Relaxed structures: La4CuO7

The amount of Hf in La4CuO7 was varied, by putting it in place of one La atom (8-fold site) in cells of 36, 24 and 12 atoms. In each cell the atoms and the lattice relaxed.

La4CuO7 (C2/m), relaxed in HSE06:
{"group": "C2/m", "cell": {"a": 13.29, "b": 4.049, "c": 9.213, "beta": 133.01}, "sites": [["Cu", "2a", 0, 0, 0], ["La", "4i", 0.0829, 0.5, 0.3838], ["La", "4i", 0.245, 0.5, 0.1527], ["O", "2b", 0, 0.5, 0], ["O", "4i", 0.0841, 0, 0.896], ["O", "4i", 0.1332, 0.5, 0.7002], ["O", "4i", 0.2038, 0, 0.5551]]}

Hf substituting for La (8-fold site) in La4CuO7 (C2/m), 8.33% Hf, relaxed in r2SCAN (doubtful: the result may have an error that comes from the set-up or the analysis):
36
Lattice="6.5012 -6.1263 -0.0617 -6.5012 -6.1263 0.0617 -0.2459 -6.1263 -6.8232" pbc="T T T"
Cu 6.248 -12.253 -6.883
O -0.304 -16.413 -6.789
Cu -0.263 -14.35 -6.778
Cu -0.263 -10.155 -6.778
O -0.304 -8.093 -6.789
O -0.307 -12.253 -6.599
O 4.437 -12.253 -6.181
O -2.084 -14.327 -6.089
O -2.084 -10.178 -6.089
La 1.963 -12.253 -5.871
La -4.513 -10.158 -5.753
La 1.988 -8.22 -5.815
O 2.617 -10.23 -4.738
O -3.884 -8.149 -4.676
O -3.962 -12.253 -4.649
La -1.472 -12.253 -4.349
La 4.938 -10.211 -4.286
La -1.563 -8.168 -4.224
O 0.839 -12.253 -3.771
O 0.956 -8.045 -3.679
O -5.545 -10.334 -3.617
O -1.098 -10.255 -3.086
O 5.403 -8.124 -3.148
Hf 1.39 -6.126 -3.062
O -0.787 -6.126 -3.021
La 1.351 -10.243 -2.599
La -5.15 -8.136 -2.537
O 3.72 -10.242 -2.153
O -2.781 -8.137 -2.091
O 3.113 -6.126 -1.998
La -2.279 -10.217 -1.081
La 4.223 -8.162 -1.142
La -2.113 -6.126 -1.073
O -4.677 -6.126 -0.693
O 1.792 -8.349 -0.629
O 1.792 -3.904 -0.629

Hf substituting for La (8-fold site) in La4CuO7 (C2/m), 8.33% Hf, relaxed in PBEsol (doubtful: the result may have an error that comes from the set-up or the analysis):
36
Lattice="6.4498 -6.0765 -0.0462 -6.4498 -6.0765 0.0462 -0.2595 -6.0765 -6.7464" pbc="T T T"
O -0.307 -16.259 -6.724
Cu -0.28 -14.216 -6.696
Cu -0.28 -10.089 -6.696
O -0.307 -8.047 -6.724
O -0.335 -12.153 -6.514
O 4.389 -12.153 -6.093
O -2.089 -14.212 -6.013
O -2.089 -10.094 -6.013
La 1.93 -12.153 -5.791
La 1.957 -8.159 -5.751
La -4.492 -10.07 -5.704
O 2.58 -10.146 -4.674
O -3.953 -12.153 -4.628
O -3.87 -8.083 -4.627
La -1.493 -12.153 -4.274
La 4.892 -10.132 -4.225
La -1.558 -8.097 -4.179
O 0.814 -12.153 -3.721
O -5.517 -10.246 -3.592
O 0.933 -7.983 -3.638
O -1.085 -10.158 -3.055
O 5.365 -8.071 -3.101
O -0.799 -6.076 -2.985
Hf 1.377 -6.076 -3.011
La 1.329 -10.158 -2.563
La -5.12 -8.071 -2.517
O 3.682 -10.153 -2.116
O -2.768 -8.077 -2.069
O 3.159 -6.076 -2.026
La -2.257 -10.137 -1.067
La 4.193 -8.092 -1.113
La -2.116 -6.076 -1.055
O -4.634 -6.076 -0.711
O 1.778 -8.234 -0.63
O 1.778 -3.919 -0.63
Cu 0.001 -12.153 -0.004

Hf substituting for La (8-fold site) in La4CuO7 (C2/m), 8.33% Hf, relaxed in HSE06 (doubtful: the result may have an error that comes from the set-up or the analysis):
36
Lattice="6.4532 -6.1665 -0.0899 -6.4532 -6.1665 0.0899 -0.2146 -6.1665 -6.8446" pbc="T T T"
Cu 6.224 -12.333 -6.921
O -0.274 -16.638 -6.81
Cu -0.219 -14.484 -6.829
Cu -0.219 -10.182 -6.829
O -0.274 -8.028 -6.81
O -0.289 -12.333 -6.54
O 4.455 -12.333 -6.238
O -2.066 -14.488 -6.135
O -2.066 -10.178 -6.135
La 1.965 -12.333 -5.892
La 2.008 -8.274 -5.83
La -4.445 -10.226 -5.74
O 2.598 -10.317 -4.77
O -3.855 -8.183 -4.68
O -3.884 -12.333 -4.629
La -1.406 -12.333 -4.371
La 4.912 -10.267 -4.302
La -1.542 -8.233 -4.212
O 0.87 -12.333 -3.763
O 0.966 -8.101 -3.699
O -5.487 -10.399 -3.609
O 5.357 -8.17 -3.19
O -1.097 -10.33 -3.101
Hf 1.387 -6.167 -3.097
O -0.764 -6.167 -3.026
La 1.363 -10.303 -2.631
La -5.09 -8.196 -2.541
O 3.727 -10.338 -2.2
O -2.727 -8.162 -2.11
O 3.007 -6.167 -1.915
La 4.182 -8.24 -1.17
La -2.271 -10.26 -1.08
La -2.058 -6.167 -1.067
O 1.813 -8.524 -0.666
O 1.813 -3.809 -0.666
O -4.666 -6.167 -0.625

Hf substituting for La (8-fold site) in La4CuO7 (C2/m), 12.5% Hf, relaxed in r2SCAN:
24
Lattice="6.4538 -2.0471 -0.1175 0.1832 2.0396 6.8493 0.0001 -8.1864 0.0084" pbc="T T T"
Cu 6.422 -6.156 -0.053
Cu 0.013 -8.157 0.045
O 6.435 -4.135 -0.019
O 6.267 -8.135 0.157
O 4.63 -2.099 0.608
O 4.568 -6.062 0.655
La 2.194 -2.114 0.861
La 2.206 -6.08 1.021
O 2.786 -8.25 2.121
O 2.762 -4.018 2.113
La 5.212 -8.218 2.388
La 5.138 -4.102 2.474
O 1.109 -1.91 3.104
O 1.204 -6.295 3.168
O 5.616 -6.253 3.64
O 5.828 -1.983 3.68
Hf 1.593 -0.032 3.741
La 1.585 -4.06 4.243
O 3.975 -4.089 4.616
O 3.279 -0.027 4.851
La 4.379 -6.147 5.65
La 4.512 -2.058 5.654
O 2.009 -5.864 6.19
O 2.011 -2.304 6.163

Hf substituting for La (8-fold site) in La4CuO7 (C2/m), 12.5% Hf, relaxed in PBEsol:
24
Lattice="6.4094 -2.0259 -0.1041 0.1971 2.0255 6.7765 -0.0031 -8.1115 0.003" pbc="T T T"
Cu 6.379 -6.094 -0.042
O 6.376 -4.078 0.01
Cu 0.009 -8.086 0.053
O 6.233 -8.072 0.161
O 4.535 -6.019 0.648
O 4.589 -2.066 0.625
La 2.179 -2.087 0.857
La 2.187 -6.026 1.005
O 2.765 -8.165 2.089
O 2.749 -3.989 2.087
La 5.169 -8.139 2.379
La 5.11 -4.057 2.454
O 1.184 -6.229 3.128
O 1.11 -1.899 3.063
O 5.59 -6.179 3.604
O 5.792 -1.97 3.656
Hf 1.59 -0.03 3.718
La 1.579 -4.025 4.193
O 3.945 -4.044 4.571
O 3.313 -0.022 4.783
La 4.367 -6.085 5.602
La 4.486 -2.033 5.607
O 2.01 -5.829 6.111
O 2.005 -2.253 6.085

Hf substituting for La (8-fold site) in La4CuO7 (C2/m), 12.5% Hf, relaxed in HSE06:
24
Lattice="6.422 -2.0618 -0.1382 0.1568 2.0423 6.8634 0.0098 -8.2146 0.0133" pbc="T T T"
Cu 6.392 -6.183 -0.069
Cu 0.033 -8.182 0.023
O 6.192 -8.112 0.204
O 4.615 -2.162 0.573
O 4.529 -6.002 0.666
La 2.196 -2.13 0.878
La 2.19 -6.102 1.027
O 2.772 -8.29 2.122
O 2.717 -4.024 2.126
La 5.191 -8.254 2.404
La 5.092 -4.137 2.487
O 1.081 -1.916 3.101
O 1.198 -6.325 3.178
O 5.769 -1.995 3.649
O 5.58 -6.3 3.655
Hf 1.557 -0.035 3.738
La 1.582 -4.075 4.245
O 3.977 -4.127 4.605
O 3.221 -0.027 4.874
La 4.333 -6.181 5.65
La 4.476 -2.079 5.655
O 1.994 -5.823 6.192
O 2.019 -2.385 6.165
O 0.206 -0.112 6.857

Hf substituting for La (8-fold site) in La4CuO7 (C2/m), 25% Hf, relaxed in r2SCAN (doubtful: the result may have an error that comes from the set-up or the analysis):
12
Lattice="0 -4.023 0 -6.0664 2.0115 -0.1756 -0.4441 2.0115 -8.3863" pbc="T T T"
La -4.391 2.011 -7.279
O -0.548 0 -6.912
O -3.732 0 -5.837
La -1.438 0 -4.919
O -5.062 2.011 -4.503
Hf -4.778 0 -4.151
O -0.828 -2.011 -3.761
O -3.222 0 -2.98
La -2.315 -2.011 -1.605
O -1.911 0 -0.382
O -4.26 -2.011 -0.321
Cu -0.067 0 -0.162

Hf substituting for La (8-fold site) in La4CuO7 (C2/m), 25% Hf, relaxed in PBEsol (doubtful: the result may have an error that comes from the set-up or the analysis):
12
Lattice="0 -3.9993 0 -6.0525 1.9996 -0.1262 -0.3818 1.9996 -8.1429" pbc="T T T"
La -4.363 2 -7.061
O -0.546 0 -6.801
O -3.682 0 -5.666
La -1.404 0 -4.781
O -5.029 2 -4.376
Hf -4.725 0 -3.988
O -0.79 -2 -3.638
O -3.137 0 -2.864
La -2.24 -2 -1.491
O -4.253 -2 -0.334
O -1.927 0 -0.274
Cu -0.075 0 -0.073

Hf substituting for La (8-fold site) in La4CuO7 (C2/m), 25% Hf, relaxed in HSE06 (doubtful: the result may have an error that comes from the set-up or the analysis):
12
Lattice="0 -4.0104 0 -6.0499 2.0052 -0.2496 -0.5389 2.0052 -8.6014" pbc="T T T"
La -4.419 2.005 -7.489
O -0.552 0 -6.972
O -3.755 0 -6.012
La -1.481 0 -5.027
O -5.109 2.005 -4.656
Hf -4.824 0 -4.338
O -0.888 -2.005 -3.87
O -3.313 0 -3.11
La -2.417 -2.005 -1.724
O -1.898 0 -0.543
O -4.228 -2.005 -0.305
Cu -0.06 0 -0.21
